Relaxed structures from a DFT study of these cases:
- isopropoxodimethylaluminium adsorbed on a full inhibitor layer of bis(dimethylamino)dimethylsilane (bound by SiMe2(NMe2)2 → SiC4H12N* + C2H6N*; 1.3 per nm²) on bare W(110)
- the reaction AlMe2(OiPr) → AlC4H10O* + CH3* (AlMe2(OiPr) = isopropoxodimethylaluminium) at a full inhibitor layer of bis(dimethylamino)dimethylsilane (bound by SiMe2(NMe2)2 → SiC4H12N* + C2H6N*; 1.3 per nm²) on bare W(110)
- the reaction [C2H6N]* + AlMe2(OiPr) → Me* + [C2H6N]AlMe(OiPr) (AlMe2(OiPr) = isopropoxodimethylaluminium) at a full inhibitor layer of bis(dimethylamino)dimethylsilane (bound by SiMe2(NMe2)2 → SiC4H12N* + C2H6N*; 1.3 per nm²) on bare W(110)
- the reaction AlMe2(OiPr) → AlMe(OiPr)* + Me* (AlMe2(OiPr) = isopropoxodimethylaluminium) at a full inhibitor layer of bis(dimethylamino)dimethylsilane (bound by SiMe2(NMe2)2 → SiC4H12N* + C2H6N*; 1.3 per nm²) on bare W(110)
- isopropoxodimethylaluminium adsorbed on a full inhibitor layer of bis(dimethylamino)dimethylsilane (bound by SiMe2(NMe2)2 → SiC4H12N* + C2H6N*; 1.3 per nm²), less one molecule per cell, on bare W(110)
- the reaction AlMe2(OiPr) → AlC4H10O* + CH3* (AlMe2(OiPr) = isopropoxodimethylaluminium) at a full inhibitor layer of bis(dimethylamino)dimethylsilane (bound by SiMe2(NMe2)2 → SiC4H12N* + C2H6N*; 1.3 per nm²), less one molecule per cell, on bare W(110)

They can include metastable forms and reference structures, such as a clean host or a free molecule. Learned potentials proposed many of the starting structures, and made any amorphous part.

A slab (C12H36N4Si2W84), relaxed in r2SCAN+rVV10 with the first 42 atoms held:
138
Lattice="12.9382 0 0 -5.9863 11.47 0 0 0 25" pbc="T T F"
W 3.862 0.273 6
W 11.586 0.819 6
W 6.373 1.365 6
W 1.159 1.912 6
W 8.883 2.458 6
W 3.669 3.004 6
W -1.545 3.55 6
W 6.179 4.096 6
W 0.965 4.643 6
W 8.69 5.189 6
W 3.476 5.735 6
W -1.738 6.281 6
W 5.986 6.827 6
W 0.772 7.374 6
W 8.497 7.92 6
W 3.283 8.466 6
W -1.931 9.012 6
W 5.793 9.558 6
W 0.579 10.104 6
W -4.635 10.651 6
W 3.09 11.197 6
W 0 0 8.235
W 7.724 0.546 8.235
W 2.51 1.092 8.235
W 10.235 1.639 8.235
W 5.021 2.185 8.235
W -0.193 2.731 8.235
W 7.531 3.277 8.235
W 2.317 3.823 8.235
W 10.042 4.37 8.235
W 4.828 4.916 8.235
W -0.386 5.462 8.235
W 7.338 6.008 8.235
W 2.124 6.554 8.235
W -3.09 7.101 8.235
W 4.635 7.647 8.235
W -0.579 8.193 8.235
W 7.145 8.739 8.235
W 1.931 9.285 8.235
W -3.283 9.832 8.235
W 4.441 10.378 8.235
W -0.772 10.924 8.235
W 3.877 0.269 10.451
W 11.583 0.808 10.461
W 6.376 1.386 10.486
W 1.15 1.928 10.468
W 8.877 2.454 10.469
W 3.667 2.995 10.478
W -1.544 3.546 10.454
W 6.181 4.104 10.494
W 0.972 4.64 10.469
W 8.685 5.196 10.489
W 3.474 5.732 10.492
W -1.729 6.293 10.468
W 5.982 6.839 10.473
W 0.794 7.387 10.469
W 8.485 7.906 10.474
W 3.289 8.479 10.487
W -1.93 9.003 10.471
W 5.793 9.543 10.47
W 0.583 10.098 10.481
W -4.638 10.648 10.46
W 3.07 11.197 10.471
W 7.726 0.581 12.623
W 2.503 1.072 12.622
W 10.215 1.626 12.615
W -0.203 2.693 12.601
W 10.098 4.371 12.58
W 4.797 4.912 12.581
W -0.361 5.451 12.581
W 2.108 6.553 12.596
W 7.159 8.72 12.612
W -3.301 9.862 12.59
W -0.788 10.945 12.593
W 6.933 11.461 12.629
W 5.012 2.197 12.715
W 7.508 3.301 12.729
W 7.426 6.007 12.711
W -3.045 7.092 12.716
W 4.642 7.637 12.729
W -0.62 8.222 12.69
W 1.903 9.287 12.746
W 4.435 10.39 12.658
W 2.3 3.827 12.798
N 7.649 4.664 14.469
N -1.826 7.7 14.473
H 1.05 9.075 14.64
H 9.823 4.606 14.675
H 4.814 6.848 14.699
H -1.007 5.772 14.826
H -2.755 9.612 14.798
Si 3.047 1.944 14.909
H 5.66 2.362 14.922
Si 3.762 9.371 14.908
H 5.615 4.678 15.002
H 0.3 2.589 15.088
N 2.187 3.579 15.083
H 11.707 0.082 15.261
C 8.882 4.658 15.261
C -1.247 6.695 15.374
C 4.582 7.697 15.396
C -2.31 8.771 15.355
C 1.907 9.148 15.374
H 0.259 4.327 15.479
H 3.829 4.816 15.545
C 6.592 4.785 15.479
C 4.813 2.093 15.587
C 0.822 3.403 15.611
H 2.249 5.573 15.738
H 8.97 5.582 15.848
H 5.546 7.94 15.85
H 8.902 3.791 15.933
C 2.811 4.642 15.878
H -0.336 7.074 15.851
H -1.486 9.205 15.941
H 5.067 1.109 15.988
H 6.642 5.765 15.969
H 1.794 8.232 15.96
H -3.078 8.391 16.041
H 1.632 10.02 15.971
H 1.233 0.624 16.089
H 3.941 7.218 16.142
H 6.687 4.006 16.244
H -1.956 6.407 16.162
C 5.568 11.063 16.229
C 2.282 0.858 16.266
N 4.281 10.401 16.258
H -3.156 11.384 16.29
H 4.839 2.821 16.402
H 6.417 10.375 16.4
H 0.847 3.144 16.678
H 2.814 4.385 16.947
H 11.597 0.364 17.011
H 2.385 1.331 17.251
C 4.03 9.89 17.596
H 3.071 9.373 17.652
H 4.811 9.189 17.937
H 4.003 10.718 18.315

A slab (AlC17H49N4OSi2W84), relaxed in r2SCAN+rVV10 with the first 42 atoms held:
158
Lattice="12.9382 0 0 -5.9863 11.47 0 0 0 27.5" pbc="T T F"
W 3.862 0.273 6
W 11.586 0.819 6
W 6.373 1.365 6
W 1.159 1.912 6
W 8.883 2.458 6
W 3.669 3.004 6
W -1.545 3.55 6
W 6.179 4.096 6
W 0.965 4.643 6
W 8.69 5.189 6
W 3.476 5.735 6
W -1.738 6.281 6
W 5.986 6.827 6
W 0.772 7.374 6
W 8.497 7.92 6
W 3.283 8.466 6
W -1.931 9.012 6
W 5.793 9.558 6
W 0.579 10.104 6
W -4.635 10.651 6
W 3.09 11.197 6
W 0 0 8.235
W 7.724 0.546 8.235
W 2.51 1.092 8.235
W 10.235 1.639 8.235
W 5.021 2.185 8.235
W -0.193 2.731 8.235
W 7.531 3.277 8.235
W 2.317 3.823 8.235
W 10.042 4.37 8.235
W 4.828 4.916 8.235
W -0.386 5.462 8.235
W 7.338 6.008 8.235
W 2.124 6.554 8.235
W -3.09 7.101 8.235
W 4.635 7.647 8.235
W -0.579 8.193 8.235
W 7.145 8.739 8.235
W 1.931 9.285 8.235
W -3.283 9.832 8.235
W 4.441 10.378 8.235
W -0.772 10.924 8.235
W 3.879 0.27 10.441
W 11.585 0.8 10.473
W 6.388 1.382 10.489
W 1.158 1.931 10.474
W 8.878 2.447 10.482
W 3.662 2.994 10.464
W -1.546 3.552 10.455
W 6.179 4.097 10.48
W 0.972 4.643 10.475
W 8.688 5.198 10.481
W 3.467 5.714 10.485
W -1.733 6.298 10.473
W 5.985 6.833 10.459
W 0.787 7.379 10.464
W 8.485 7.914 10.475
W 3.291 8.483 10.483
W -1.935 9 10.467
W 5.781 9.556 10.482
W 0.58 10.106 10.463
W -4.631 10.661 10.465
W 3.087 11.199 10.487
W 12.922 0.013 12.613
W 10.227 1.638 12.648
W -0.214 2.725 12.602
W 10.097 4.383 12.597
W 4.802 4.843 12.578
W -0.371 5.464 12.581
W 2.079 6.549 12.618
W 4.656 7.619 12.646
W 7.146 8.751 12.608
W 1.907 9.265 12.647
W -3.297 9.879 12.591
W -0.768 10.897 12.591
W 7.752 0.61 12.716
W 2.519 1.085 12.674
W 5.058 2.162 12.654
W 7.364 6.046 12.681
W -3.062 7.085 12.726
W -0.605 8.224 12.728
W 7.548 3.39 12.753
W 2.308 3.817 12.813
W 4.448 10.39 12.807
C 5.974 0.617 14.287
N 7.313 4.905 14.517
N -1.928 7.815 14.481
H 5.161 6.915 14.642
H 5.548 1.559 14.702
H 5.218 4.462 14.702
Si 3.334 8.837 14.748
H -2.809 9.797 14.704
H 6.984 0.608 14.77
H -0.094 2.855 14.843
H -0.564 11.256 14.791
Al 8.99 2.544 15.003
H 9.28 5.503 15.034
H -1.145 5.929 14.973
Si 2.501 1.775 15.127
N 1.922 3.544 15.078
H 6.295 8.907 15.06
N 4.581 10.163 15.083
H 0.122 4.605 15.175
C 6.114 4.662 15.321
C 4.359 7.341 15.288
C -2.468 8.917 15.289
C 0.501 3.608 15.395
H 6.608 10.611 15.394
C 8.289 5.449 15.486
H 3.704 6.518 15.534
C -1.422 6.856 15.474
C 5.912 9.794 15.577
H -1.968 4.088 15.717
H 3.051 11.463 15.699
H 2.153 5.476 15.841
H 7.989 6.464 15.779
H 10.684 0.64 15.85
H 0.221 0.921 15.858
H 6.253 3.76 15.924
H 3.636 4.491 15.872
H -3.316 8.574 15.894
C 2.562 4.475 16.013
H 5.903 5.508 15.982
H -0.55 7.263 15.998
H -1.695 9.328 15.956
H 1.267 9.609 15.991
C 4.078 11.218 15.959
O 7.755 2.08 16.175
H 4.781 2.409 16.211
C 10.437 3.262 16.184
H -2.189 6.609 16.222
H 4.898 7.653 16.188
H 1.596 7.89 16.172
C 2.06 8.879 16.155
C 1.234 0.912 16.258
C 3.902 1.802 16.412
H 11.183 2.51 16.448
H 8.331 4.833 16.389
H -4.446 11.337 16.369
H 0.318 3.387 16.454
H 4.244 0.773 16.55
H 5.89 9.59 16.658
H 4.107 10.896 17.009
H 10.009 3.631 17.123
H 2.346 4.192 17.051
H 2.531 9.059 17.128
H 1.216 1.358 17.259
H 3.484 2.125 17.37
H 1.517 11.202 17.378
C 7.91 1.85 17.565
H 6.093 0.716 17.789
H 8.977 1.71 17.802
C 7.163 0.585 17.961
H 6.336 3.192 18.18
H 7.939 3.946 18.165
C 7.397 3.027 18.387
H 7.318 0.359 19.019
H 7.506 2.821 19.455

A slab (C11H33N3Si2W84), relaxed in r2SCAN+rVV10 with the first 42 atoms held:
133
Lattice="12.9382 0 0 -5.9863 11.47 0 0 0 27.5" pbc="T T F"
W 3.862 0.273 6
W 11.586 0.819 6
W 6.373 1.365 6
W 1.159 1.912 6
W 8.883 2.458 6
W 3.669 3.004 6
W -1.545 3.55 6
W 6.179 4.096 6
W 0.965 4.643 6
W 8.69 5.189 6
W 3.476 5.735 6
W -1.738 6.281 6
W 5.986 6.827 6
W 0.772 7.374 6
W 8.497 7.92 6
W 3.283 8.466 6
W -1.931 9.012 6
W 5.793 9.558 6
W 0.579 10.104 6
W -4.635 10.651 6
W 3.09 11.197 6
W 0 0 8.235
W 7.724 0.546 8.235
W 2.51 1.092 8.235
W 10.235 1.639 8.235
W 5.021 2.185 8.235
W -0.193 2.731 8.235
W 7.531 3.277 8.235
W 2.317 3.823 8.235
W 10.042 4.37 8.235
W 4.828 4.916 8.235
W -0.386 5.462 8.235
W 7.338 6.008 8.235
W 2.124 6.554 8.235
W -3.09 7.101 8.235
W 4.635 7.647 8.235
W -0.579 8.193 8.235
W 7.145 8.739 8.235
W 1.931 9.285 8.235
W -3.283 9.832 8.235
W 4.441 10.378 8.235
W -0.772 10.924 8.235
W 3.871 0.291 10.478
W 11.583 0.804 10.47
W 6.381 1.365 10.467
W 1.169 1.923 10.485
W 8.88 2.456 10.466
W 3.669 3.005 10.469
W -1.543 3.546 10.457
W 6.171 4.09 10.481
W 0.965 4.642 10.469
W 8.688 5.206 10.479
W 3.471 5.728 10.482
W -1.735 6.29 10.483
W 5.982 6.83 10.473
W 0.784 7.381 10.467
W 8.489 7.915 10.47
W 3.292 8.479 10.495
W -1.932 9.001 10.474
W 5.787 9.551 10.477
W 0.575 10.099 10.473
W -4.629 10.658 10.459
W 3.093 11.194 10.467
W 0.012 0.01 12.598
W 7.71 0.591 12.625
W 10.195 1.679 12.611
W -0.226 2.713 12.621
W 7.552 3.346 12.627
W 10.039 4.381 12.633
W 4.843 4.88 12.624
W -0.393 5.44 12.572
W 7.363 6.027 12.638
W 2.111 6.568 12.615
W 7.171 8.742 12.601
W -3.28 9.854 12.583
W -0.764 10.889 12.63
W 2.524 1.077 12.657
W 2.297 3.843 12.736
W -3.061 7.077 12.737
W 4.671 7.629 12.708
W -0.597 8.217 12.727
W 1.924 9.261 12.66
W 5.026 2.185 12.756
W 4.448 10.419 12.753
C 6.095 0.611 14.335
N -1.846 7.659 14.48
H 7.166 0.63 14.68
H 5.708 1.595 14.712
H -0.937 5.761 14.821
Si 3.574 9.047 14.808
H -2.757 9.573 14.821
Si 3.49 2.574 14.924
H 5.117 6.889 14.866
N 2.097 3.774 15.001
N 4.628 10.556 15.042
H -0.382 11.308 14.956
H 0.57 2.306 15.08
H 2.095 0.4 15.199
H 6.505 9.575 15.167
H 0.029 3.98 15.335
H 1.643 5.806 15.312
H 6.56 11.343 15.297
H 8.947 0.321 15.431
H 10.505 1.155 15.437
H 3.365 5.4 15.355
C -1.36 6.606 15.382
C -2.355 8.71 15.374
C 0.831 3.266 15.543
C 4.627 7.631 15.532
C 2.379 5.059 15.647
C 5.986 10.442 15.576
C 9.988 0.226 15.721
C 2.807 1.006 15.778
H 1.449 9.963 15.877
H 3.654 0.357 16.011
H 5.193 4.122 16.005
H -2.178 6.189 15.985
H -0.581 6.999 16.05
H -3.157 8.318 16.013
H -1.55 9.108 16.009
H 5.437 8.053 16.128
H 1.663 8.236 16.145
C 2.187 9.193 16.099
H 3.975 7.058 16.192
C 4.66 3.213 16.286
H 5.411 2.458 16.531
H 0.896 3.119 16.63
H 2.319 1.279 16.719
H 2.325 4.975 16.742
H 5.976 10.376 16.674
H 10.051 0.108 16.811
H 2.631 9.395 17.081
H 4.081 3.401 17.198

A molecule (AlC6H16NO), relaxed in r2SCAN+rVV10:
25
AlC6H16NO
C -1.272 2.411 0.728
N 0.015 2.162 0.11
C 0.725 3.389 -0.176
H -1.163 2.955 1.677
H -1.918 3.019 0.078
H -1.785 1.471 0.933
H 1.694 3.183 -0.635
H 0.906 3.973 0.738
H 0.159 4.033 -0.864
Al 0.621 0.537 -0.246
C 2.337 0.177 -1.086
H 2.858 1.079 -1.412
H 2.217 -0.466 -1.962
H 3.005 -0.353 -0.402
C -1.326 -2.629 -0.918
C -0.313 -2.126 0.097
C -0.527 -2.749 1.466
O -0.424 -0.72 0.21
H -1.269 -3.714 -1.025
H -1.149 -2.177 -1.896
H -2.334 -2.361 -0.596
H 0.697 -2.395 -0.255
H 0.21 -2.374 2.177
H -1.521 -2.489 1.836
H -0.444 -3.836 1.421

A slab (AlC11H31N2OSiW84), relaxed in r2SCAN+rVV10 with the first 42 atoms held:
131
Lattice="12.9382 0 0 -5.9863 11.47 0 0 0 25" pbc="T T F"
W 3.862 0.273 6
W 11.586 0.819 6
W 6.373 1.365 6
W 1.159 1.912 6
W 8.883 2.458 6
W 3.669 3.004 6
W -1.545 3.55 6
W 6.179 4.096 6
W 0.965 4.643 6
W 8.69 5.189 6
W 3.476 5.735 6
W -1.738 6.281 6
W 5.986 6.827 6
W 0.772 7.374 6
W 8.497 7.92 6
W 3.283 8.466 6
W -1.931 9.012 6
W 5.793 9.558 6
W 0.579 10.104 6
W -4.635 10.651 6
W 3.09 11.197 6
W 0 0 8.235
W 7.724 0.546 8.235
W 2.51 1.092 8.235
W 10.235 1.639 8.235
W 5.021 2.185 8.235
W -0.193 2.731 8.235
W 7.531 3.277 8.235
W 2.317 3.823 8.235
W 10.042 4.37 8.235
W 4.828 4.916 8.235
W -0.386 5.462 8.235
W 7.338 6.008 8.235
W 2.124 6.554 8.235
W -3.09 7.101 8.235
W 4.635 7.647 8.235
W -0.579 8.193 8.235
W 7.145 8.739 8.235
W 1.931 9.285 8.235
W -3.283 9.832 8.235
W 4.441 10.378 8.235
W -0.772 10.924 8.235
W -1.554 3.556 10.442
W 3.859 0.272 10.469
W 11.579 0.802 10.48
W 6.378 1.373 10.48
W 1.172 1.924 10.485
W 8.877 2.439 10.472
W 3.653 2.982 10.486
W 6.188 4.105 10.476
W 0.961 4.638 10.478
W 8.682 5.186 10.478
W 3.469 5.72 10.468
W -1.735 6.283 10.461
W 5.987 6.837 10.464
W 0.777 7.376 10.464
W 8.486 7.909 10.475
W 3.298 8.479 10.469
W -1.932 9.01 10.465
W 5.795 9.559 10.466
W 0.574 10.118 10.471
W -4.628 10.666 10.483
W 3.081 11.192 10.484
W 10.25 1.646 12.596
W 5.018 2.182 12.596
W -0.209 2.731 12.618
W 10.095 4.367 12.581
W 4.814 4.914 12.563
W -0.377 5.478 12.632
W 2.109 6.596 12.604
W -3.077 7.085 12.634
W 4.638 7.642 12.602
W -0.58 8.189 12.626
W 7.155 8.711 12.622
W 1.913 9.29 12.65
W -3.277 9.793 12.614
W -0.767 10.911 12.604
W 6.939 11.465 12.608
W 7.721 0.578 12.749
W 7.499 3.312 12.698
W 7.392 6.001 12.731
W 2.552 1.062 12.8
W 2.278 3.836 12.785
W 4.457 10.378 12.779
N 7.458 4.639 14.475
H 3.067 4.856 14.632
H 7.621 1.494 14.71
H 5.346 4.579 14.812
H 9.577 4.679 14.841
O 2.328 1.069 14.891
Si 2.518 10.424 14.856
Al 1.194 2.526 14.96
N 4.354 10.396 15.053
C 2.5 4.101 15.219
H 10.693 1.007 15.29
H 4.349 8.283 15.27
H -3.096 9.861 15.253
H -1.137 11.413 15.281
C 7.907 0.675 15.428
C 6.292 4.6 15.37
C 8.619 4.673 15.381
H 5.921 9.065 15.524
H 6.097 11.443 15.574
C 11.001 0.053 15.721
C 4.845 9.161 15.697
H 3.255 3.608 15.843
H 1.84 4.711 15.843
C 2.885 0.401 16.045
H 7.011 0.516 16.029
H 8.68 1.142 16.042
H 4.702 1.576 15.95
H 6.301 3.693 15.993
H 8.613 3.797 16.043
H 6.277 5.481 16.025
H 8.612 5.584 15.993
H -4.631 10.343 16.003
C 4.391 0.536 16.081
H 2.094 8.268 16.101
C -3.547 10.426 16.082
C 1.827 9.317 16.228
H 0.737 9.385 16.191
H -0.859 2.841 16.491
C 0.155 2.463 16.643
H 10.789 0.051 16.8
H 4.646 9.185 16.776
H 2.463 0.928 16.91
H 4.772 0.17 17.038
H -3.218 9.951 17.01
H 0.071 1.455 17.058
H 2.166 9.661 17.213
H 0.624 3.091 17.407

A slab (AlC11H31N2OSiW84), relaxed in r2SCAN+rVV10 with the first 42 atoms held:
131
Lattice="12.9382 0 0 -5.9863 11.47 0 0 0 25" pbc="T T F"
W 3.862 0.273 6
W 11.586 0.819 6
W 6.373 1.365 6
W 1.159 1.912 6
W 8.883 2.458 6
W 3.669 3.004 6
W -1.545 3.55 6
W 6.179 4.096 6
W 0.965 4.643 6
W 8.69 5.189 6
W 3.476 5.735 6
W -1.738 6.281 6
W 5.986 6.827 6
W 0.772 7.374 6
W 8.497 7.92 6
W 3.283 8.466 6
W -1.931 9.012 6
W 5.793 9.558 6
W 0.579 10.104 6
W -4.635 10.651 6
W 3.09 11.197 6
W 0 0 8.235
W 7.724 0.546 8.235
W 2.51 1.092 8.235
W 10.235 1.639 8.235
W 5.021 2.185 8.235
W -0.193 2.731 8.235
W 7.531 3.277 8.235
W 2.317 3.823 8.235
W 10.042 4.37 8.235
W 4.828 4.916 8.235
W -0.386 5.462 8.235
W 7.338 6.008 8.235
W 2.124 6.554 8.235
W -3.09 7.101 8.235
W 4.635 7.647 8.235
W -0.579 8.193 8.235
W 7.145 8.739 8.235
W 1.931 9.285 8.235
W -3.283 9.832 8.235
W 4.441 10.378 8.235
W -0.772 10.924 8.235
W 3.85 0.263 10.481
W 11.574 0.8 10.476
W 6.375 1.369 10.49
W 1.151 1.92 10.454
W 8.877 2.439 10.475
W 3.662 2.988 10.473
W -1.541 3.553 10.464
W 6.183 4.099 10.482
W 0.967 4.652 10.469
W 8.682 5.179 10.475
W 3.48 5.733 10.465
W -1.738 6.284 10.462
W 5.995 6.842 10.482
W 0.779 7.376 10.462
W 8.494 7.92 10.484
W 3.302 8.473 10.478
W -1.918 9.015 10.454
W 5.789 9.55 10.464
W 0.59 10.114 10.454
W -4.633 10.654 10.486
W 3.081 11.19 10.482
W 12.906 0.028 12.564
W 10.235 1.654 12.597
W 5.008 2.172 12.632
W -0.202 2.751 12.613
W 2.286 3.845 12.62
W 10.074 4.356 12.606
W 4.787 4.901 12.603
W -0.368 5.481 12.629
W 2.121 6.575 12.636
W -3.054 7.051 12.597
W 4.652 7.629 12.615
W -0.593 8.202 12.614
W 1.906 9.285 12.628
W -0.774 10.924 12.647
W 7.719 0.59 12.75
W 2.452 1.129 12.748
W 7.492 3.305 12.705
W 7.392 5.993 12.729
W 7.197 8.699 12.688
W -3.294 9.823 12.726
W 4.454 10.368 12.775
N 7.457 4.648 14.476
C -4.406 9.299 14.646
H 7.585 1.522 14.725
H 7.57 8.669 14.681
H 9.584 4.681 14.818
Si 2.488 10.457 14.836
O 2.569 1.205 14.885
H 5.344 4.567 14.853
Al -2.154 11.357 14.858
H 2.354 3.241 15.016
N 4.316 10.443 15.069
H -3.759 8.64 15.236
H 10.615 1.065 15.257
H 4.336 8.338 15.338
H -4.661 10.175 15.254
C 7.835 0.687 15.432
C 6.303 4.642 15.388
C 8.629 4.681 15.366
H 0.201 2.196 15.543
H 12.025 0.061 15.588
C 10.94 0.127 15.716
C 2.336 2.366 15.7
H 5.867 9.157 15.687
C 4.783 9.234 15.776
H 6.906 0.502 15.974
H 8.628 3.809 16.033
H 6.284 5.558 15.992
H 8.638 5.595 15.975
H 2.058 8.271 16.035
H 8.577 1.131 16.098
H 6.344 3.774 16.061
H 0.69 9.379 16.1
H 4.422 2.515 16.2
C 1.777 9.315 16.167
C 0.964 2.275 16.324
H -1.595 9.62 16.65
C 3.453 2.544 16.706
C -1.847 10.683 16.684
H 10.71 0.15 16.791
H 4.511 9.282 16.838
H 0.757 3.167 16.918
H 0.9 1.396 16.972
H 3.355 3.514 17.197
H 2.083 9.649 17.166
H -1.04 11.193 17.217
H -2.755 10.791 17.286
H 3.431 1.762 17.467

A slab (AlC11H31N2OSiW84), relaxed in r2SCAN+rVV10 with the first 42 atoms held:
131
Lattice="12.9382 0 0 -5.9863 11.47 0 0 0 25" pbc="T T F"
W 3.862 0.273 6
W 11.586 0.819 6
W 6.373 1.365 6
W 1.159 1.912 6
W 8.883 2.458 6
W 3.669 3.004 6
W -1.545 3.55 6
W 6.179 4.096 6
W 0.965 4.643 6
W 8.69 5.189 6
W 3.476 5.735 6
W -1.738 6.281 6
W 5.986 6.827 6
W 0.772 7.374 6
W 8.497 7.92 6
W 3.283 8.466 6
W -1.931 9.012 6
W 5.793 9.558 6
W 0.579 10.104 6
W -4.635 10.651 6
W 3.09 11.197 6
W 0 0 8.235
W 7.724 0.546 8.235
W 2.51 1.092 8.235
W 10.235 1.639 8.235
W 5.021 2.185 8.235
W -0.193 2.731 8.235
W 7.531 3.277 8.235
W 2.317 3.823 8.235
W 10.042 4.37 8.235
W 4.828 4.916 8.235
W -0.386 5.462 8.235
W 7.338 6.008 8.235
W 2.124 6.554 8.235
W -3.09 7.101 8.235
W 4.635 7.647 8.235
W -0.579 8.193 8.235
W 7.145 8.739 8.235
W 1.931 9.285 8.235
W -3.283 9.832 8.235
W 4.441 10.378 8.235
W -0.772 10.924 8.235
W -1.553 3.556 10.442
W 3.858 0.271 10.47
W 11.579 0.802 10.481
W 6.378 1.372 10.48
W 1.172 1.924 10.486
W 8.877 2.439 10.472
W 3.653 2.981 10.486
W 6.187 4.104 10.477
W 0.961 4.638 10.478
W 8.682 5.186 10.478
W 3.468 5.72 10.468
W -1.735 6.283 10.462
W 5.987 6.836 10.464
W 0.777 7.376 10.465
W 8.486 7.909 10.476
W 3.299 8.479 10.469
W -1.932 9.01 10.465
W 5.795 9.559 10.468
W 0.575 10.118 10.471
W -4.628 10.665 10.484
W 3.081 11.192 10.485
W 10.25 1.646 12.597
W 5.016 2.18 12.598
W -0.209 2.732 12.619
W 10.094 4.367 12.581
W 4.814 4.913 12.563
W -0.378 5.479 12.634
W 2.108 6.596 12.604
W -3.078 7.084 12.635
W 4.637 7.641 12.602
W -0.58 8.188 12.626
W 7.154 8.71 12.623
W 1.912 9.291 12.65
W -3.278 9.792 12.616
W -0.765 10.911 12.603
W 6.937 11.465 12.609
W 7.499 3.311 12.698
W 7.391 6 12.732
W 7.722 0.579 12.751
W 2.552 1.063 12.796
W 2.278 3.838 12.785
W 4.457 10.378 12.781
N 7.451 4.639 14.476
H 7.631 1.497 14.713
H 3.074 4.869 14.66
H 5.338 4.571 14.809
H 9.568 4.679 14.847
O 2.322 1.069 14.889
Si 2.515 10.422 14.86
Al 1.19 2.525 14.957
N 4.35 10.383 15.055
C 2.494 4.107 15.22
H -3.005 9.873 15.2
H 4.864 0.045 15.289
H 10.711 0.99 15.31
H 4.329 8.268 15.257
C 7.913 0.678 15.431
C 6.283 4.599 15.368
C 8.61 4.674 15.385
H 5.906 9.036 15.517
H 6.103 11.407 15.581
C 11.008 0.028 15.732
C 4.831 9.139 15.69
H 1.819 4.705 15.84
H 3.232 3.601 15.853
H -4.582 10.276 15.914
C 2.874 0.39 16.04
H 7.017 0.524 16.034
H 8.689 1.142 16.043
H 4.648 1.634 16.039
H 6.294 3.694 15.993
H 8.601 3.799 16.048
H 6.263 5.482 16.02
H 8.601 5.586 15.997
C -3.504 10.4 16.028
C 4.373 0.578 16.113
H 2.081 8.272 16.113
C 1.819 9.322 16.236
H 0.73 9.395 16.198
H -0.769 3.012 16.556
C 0.183 2.483 16.658
H 10.797 0.018 16.811
H 4.632 9.156 16.769
H 2.41 0.878 16.906
H -0.039 1.474 17.012
H -3.183 9.913 16.952
H 4.753 0.178 17.056
H 2.16 9.668 17.219
H 0.75 2.987 17.448
